Relaxed point defects in Ti4SiC3 (P63/mmc)

Each is one defect in a periodic cell, named by the atoms that it adds and removes. Nearby atoms may have rearranged, and its site needn't be the most stable one. Unless it was free, the lattice is the bulk crystal's, which may come from another functional.

Cu in place of one Ti atom (C42CuSi14Ti55), relaxed in r2SCAN:
112
Lattice="7.677 -2.6594 0 -1.5354 7.9782 0 -4.6062 13.297 22.6213" pbc="T T T"
C 3.072 0 0.003
C 6.14 0.002 0.002
C 1.535 2.662 0.002
C 4.603 2.658 0.003
C 0.001 5.317 0.002
C 3.067 5.318 0.002
C -1.536 7.978 0.027
Ti 4.608 -0.885 1.205
Ti -0.001 1.762 1.219
Ti 3.071 1.771 1.206
Ti 6.14 1.774 1.206
Ti 1.535 4.432 1.208
Ti 4.616 4.436 1.219
Ti -0.008 7.098 1.22
C 1.575 0.913 2.521
C 4.607 0.887 2.549
C 0.005 3.527 2.547
C 6.145 3.498 2.523
C 3.086 3.559 2.547
C 1.517 6.212 2.547
C 4.563 6.227 2.521
Ti 6.145 -0.043 3.62
Ti 1.522 2.631 3.621
Ti 4.644 2.683 3.621
Ti -0.014 5.344 3.621
Ti 3.104 5.319 3.62
Cu -1.537 7.979 3.595
Ti 1.497 7.997 3.62
Si 6.139 1.775 5.656
Si 1.536 4.434 5.671
Si 4.671 4.496 5.656
Si -0.086 7.122 5.654
Si 3.077 7.094 5.657
Si -1.516 9.662 5.656
Si 1.533 9.742 5.658
Ti 4.602 2.665 7.678
Ti -0.003 5.317 7.68
Ti 3.07 5.325 7.681
Ti -1.536 7.979 7.712
Ti 1.533 7.973 7.679
Ti 4.614 7.98 7.678
Ti 0.005 10.637 7.68
C 3.071 3.547 8.775
C -1.537 6.2 8.782
C 1.535 6.205 8.776
C 4.603 6.21 8.783
C 0.006 8.866 8.782
C 3.071 8.865 8.768
C -1.534 11.524 8.775
Ti 4.605 4.432 10.106
Ti 0.003 7.091 10.107
Ti 3.072 7.092 10.101
Ti -1.535 9.754 10.107
Ti 1.537 9.751 10.1
Ti -3.07 12.411 10.1
Ti 0 12.411 10.1
C 3.071 5.319 11.31
C -1.534 7.978 11.311
C 1.536 7.978 11.31
C -3.07 10.637 11.31
C 0.001 10.638 11.31
C 3.072 10.637 11.31
C -1.534 13.296 11.31
Ti 1.537 6.204 12.519
Ti 4.607 6.204 12.519
Ti 0.001 8.864 12.519
Ti 3.072 8.864 12.517
Ti -1.534 11.524 12.518
Ti 1.536 11.523 12.518
Ti -3.07 14.182 12.518
C 3.072 7.091 13.843
C -1.535 9.75 13.843
C 1.536 9.75 13.842
C -3.069 12.41 13.842
C 0.001 12.41 13.843
C 3.072 12.41 13.842
C -1.534 15.069 13.844
Ti 1.537 7.978 14.936
Ti -3.07 10.637 14.935
Ti 0.002 10.636 14.935
Ti 3.072 10.636 14.935
Ti -1.534 13.295 14.936
Ti 1.537 13.295 14.936
Ti -3.07 15.954 14.935
Si -0.005 8.865 16.966
Si 3.069 8.868 16.967
Si -1.533 11.519 16.966
Si 1.538 11.525 16.967
Si -3.074 14.18 16.966
Si 0.002 14.183 16.967
Si -4.604 16.846 16.965
Ti -0.002 10.638 18.992
Ti 3.068 10.638 18.996
Ti -1.54 13.295 18.992
Ti 1.535 13.298 18.993
Ti -3.074 15.957 18.992
Ti -0.004 15.96 18.992
Ti -4.609 18.617 18.992
C -3.074 12.41 20.093
C -0.002 12.412 20.09
C -4.607 15.069 20.093
C -1.536 15.07 20.09
C 1.533 15.069 20.091
C -3.073 17.73 20.088
C -0.001 17.731 20.093
Ti 1.532 11.521 21.409
Ti -3.074 14.187 21.409
Ti -0.002 14.184 21.402
Ti -4.608 16.842 21.411
Ti -1.535 16.843 21.411
Ti 1.538 16.843 21.409
Ti -3.073 19.504 21.411

Cu in place of one Si atom (C42CuSi13Ti56), relaxed in r2SCAN:
112
Lattice="7.677 -2.6594 0 -1.5354 7.9782 0 -4.6062 13.297 22.6213" pbc="T T T"
Ti 4.603 -0.89 1.196
Ti 0.001 1.773 1.171
Ti 3.078 1.771 1.194
Ti 6.141 1.779 1.195
Ti 1.537 4.438 1.196
Ti 4.603 4.427 1.194
Ti 0.007 7.089 1.195
C 1.55 0.876 2.501
C 4.609 0.89 2.544
C 3.075 3.543 2.543
C 6.139 3.544 2.542
C 0.004 3.561 2.5
C 4.593 6.199 2.501
C 1.537 6.205 2.56
Ti 6.162 -0.005 3.56
Ti 1.526 2.646 3.559
Ti -0.001 5.314 3.635
Ti 3.079 5.317 3.636
Ti -1.537 7.994 3.558
Ti 1.537 7.981 3.636
Ti 4.609 2.659 3.655
Si 6.208 1.642 5.655
Si 1.408 4.231 5.656
Si 4.692 4.565 5.655
Si 3.308 7.083 5.656
Si -0.112 7.293 5.656
Cu -1.534 9.747 5.655
Si 1.382 9.759 5.655
Ti 4.605 2.662 7.656
Ti -0.005 5.318 7.675
Ti 3.074 5.32 7.675
Ti 1.531 7.986 7.675
Ti -1.541 7.997 7.752
Ti 4.622 7.976 7.751
Ti -0.014 10.627 7.752
C 3.073 3.544 8.767
C -1.541 6.205 8.769
C 1.535 6.206 8.751
C 4.591 6.201 8.81
C 0.012 8.856 8.81
C 3.071 8.87 8.767
C -1.534 11.541 8.81
Ti 4.601 4.429 10.117
Ti 0.005 7.09 10.115
Ti 3.065 7.09 10.115
Ti -1.536 9.752 10.139
Ti 1.541 9.751 10.117
Ti -3.073 12.418 10.116
Ti -0.001 12.417 10.115
C 3.07 5.319 11.317
C -1.536 7.975 11.322
C 1.536 7.977 11.316
C 4.603 7.98 11.322
C 0.002 10.639 11.322
C 3.071 10.638 11.316
C -1.535 13.298 11.317
Ti 1.536 6.204 12.526
Ti 4.606 6.203 12.529
Ti 0.002 8.863 12.529
Ti 3.071 8.863 12.526
Ti -1.536 11.525 12.529
Ti 1.535 11.524 12.527
Ti -3.07 14.183 12.527
C 3.071 7.091 13.85
C 1.536 9.75 13.849
C -3.07 12.41 13.849
C 0 12.41 13.849
C 3.071 12.41 13.849
C -1.535 15.069 13.849
C -1.535 9.75 13.85
Ti 1.536 7.976 14.939
Ti -3.07 10.635 14.94
Ti 0.001 10.636 14.94
Ti 3.072 10.635 14.939
Ti -1.534 13.295 14.94
Ti 1.536 13.294 14.94
Ti -3.07 15.954 14.941
Si 0.001 8.864 16.967
Si 3.069 8.864 16.965
Si -1.536 11.524 16.966
Si 1.535 11.523 16.966
Si -3.071 14.183 16.966
Si 0 14.184 16.966
Si -4.607 16.844 16.966
Ti -0.003 10.638 18.992
Ti 3.068 10.638 18.992
Ti -1.537 13.297 18.992
Ti 1.533 13.298 18.991
Ti -3.073 15.957 18.991
Ti -0.002 15.957 18.994
Ti -4.609 18.617 18.992
C -3.071 12.411 20.082
C -0.001 12.41 20.082
C -4.607 15.07 20.081
C -1.536 15.07 20.083
C 1.534 15.07 20.083
C -3.072 17.73 20.082
C -0.001 17.729 20.083
Ti 1.533 11.523 21.403
Ti -3.07 14.183 21.403
Ti 0 14.182 21.405
Ti -4.607 16.845 21.403
Ti -1.537 16.843 21.405
Ti 1.535 16.844 21.405
Ti -3.072 19.502 21.405
C 3.071 10.635 22.61
C -1.534 13.296 22.615
C 1.533 13.298 22.61
C -3.068 15.958 22.61
C 0 15.956 22.615
C -4.606 18.617 22.615
C -1.536 18.616 22.615

Cu in place of one C atom (C41CuSi14Ti56), relaxed in r2SCAN:
112
Lattice="7.677 -2.6594 0 -1.5354 7.9782 0 -4.6062 13.297 22.6213" pbc="T T T"
C 3.073 -0.003 0.006
C 6.143 0.002 0.007
C 1.535 2.661 0.004
C 4.603 2.659 0.006
C 0.002 5.318 0.004
C 3.07 5.317 0.004
C -1.535 7.978 0.012
Ti 4.606 -0.887 1.213
Ti 0 1.774 1.212
Ti 3.072 1.773 1.213
Ti 6.143 1.772 1.213
Ti 1.536 4.432 1.209
Ti 4.606 4.431 1.213
Ti 0.002 7.09 1.212
C 1.536 0.886 2.532
C 4.607 0.886 2.533
C 0.001 3.547 2.532
C 3.071 3.546 2.532
C 6.142 3.545 2.534
C 1.537 6.205 2.533
C 4.607 6.205 2.533
Ti 6.144 0 3.622
Ti 1.537 2.658 3.62
Ti 4.608 2.659 3.624
Ti 0.002 5.318 3.624
Ti 3.072 5.318 3.623
Ti -1.534 7.977 3.621
Ti 1.536 7.978 3.623
Si 6.142 1.77 5.642
Si 1.536 4.426 5.642
Si 4.608 4.434 5.643
Si -0.007 7.094 5.643
Si 3.074 7.097 5.643
Si -1.531 9.751 5.647
Si 1.532 9.751 5.642
Ti 4.605 2.66 7.651
Ti -0.002 5.318 7.656
Ti 3.072 5.32 7.656
Ti -1.537 7.981 7.668
Ti 1.533 7.982 7.656
Ti 4.607 7.98 7.667
Ti -0.001 10.637 7.668
C 3.068 3.548 8.758
C -1.534 6.208 8.758
C 1.535 6.206 8.756
C 4.607 6.206 8.754
C -0.002 8.866 8.756
C 3.071 8.863 8.758
C -1.536 11.524 8.755
Ti 4.606 4.421 10.065
Ti -0.002 7.081 10.059
Ti 3.061 7.1 10.059
Ti -1.536 9.752 10.088
Ti 1.545 9.758 10.066
Ti -3.082 12.416 10.065
Ti 0.011 12.416 10.06
C 3.075 5.321 11.283
C -1.539 7.984 11.299
C 1.531 7.98 11.283
C -3.066 10.638 11.298
C -0.002 10.633 11.299
C 3.071 10.638 11.285
C -1.535 13.292 11.283
Ti 4.535 6.168 12.442
Ti 0.068 8.821 12.444
Ti -1.532 11.605 12.443
Ti 1.535 6.205 12.505
Ti 3.081 8.862 12.501
Ti 1.529 11.516 12.502
Ti -3.074 14.192 12.501
C 3.059 7.119 13.838
C 1.526 9.754 13.818
C -3.068 12.4 13.817
C 0.031 12.407 13.841
C 3.078 12.416 13.819
C -1.553 15.044 13.839
Cu -1.536 9.754 14.152
Ti 1.471 7.982 14.901
Ti 3.073 10.636 14.869
Ti -1.506 13.237 14.901
Ti 1.575 13.35 14.901
Ti -3.306 10.784 15.127
Ti 0.247 10.763 15.13
Ti -3.08 15.681 15.126
Si 0.023 8.831 16.988
Si 2.766 9.035 16.999
Si -1.523 11.558 16.985
Si 1.836 11.699 16.999
Si -3.065 13.84 16.998
Si 0 14.185 16.965
Si -4.644 16.839 16.987
Ti 0.013 10.644 18.965
Ti -1.53 13.288 19.037
Ti 1.538 13.308 19.037
Ti -3.074 15.941 18.966
Ti -0.012 15.955 19.037
Ti -4.621 18.626 18.965
Ti 3.07 10.638 19.076
C -3.071 17.729 20.049
C -3.067 12.401 20.116
C 0.004 12.401 20.1
C -4.601 15.078 20.117
C -1.546 15.071 20.099
C 1.541 15.078 20.1
C -0.011 17.731 20.117
Ti 1.53 11.524 21.432
Ti -3.069 14.187 21.432
Ti -0.001 14.183 21.434
Ti -4.602 16.848 21.415
Ti -1.543 16.845 21.416
Ti 1.537 16.839 21.432
Ti -3.07 19.495 21.415
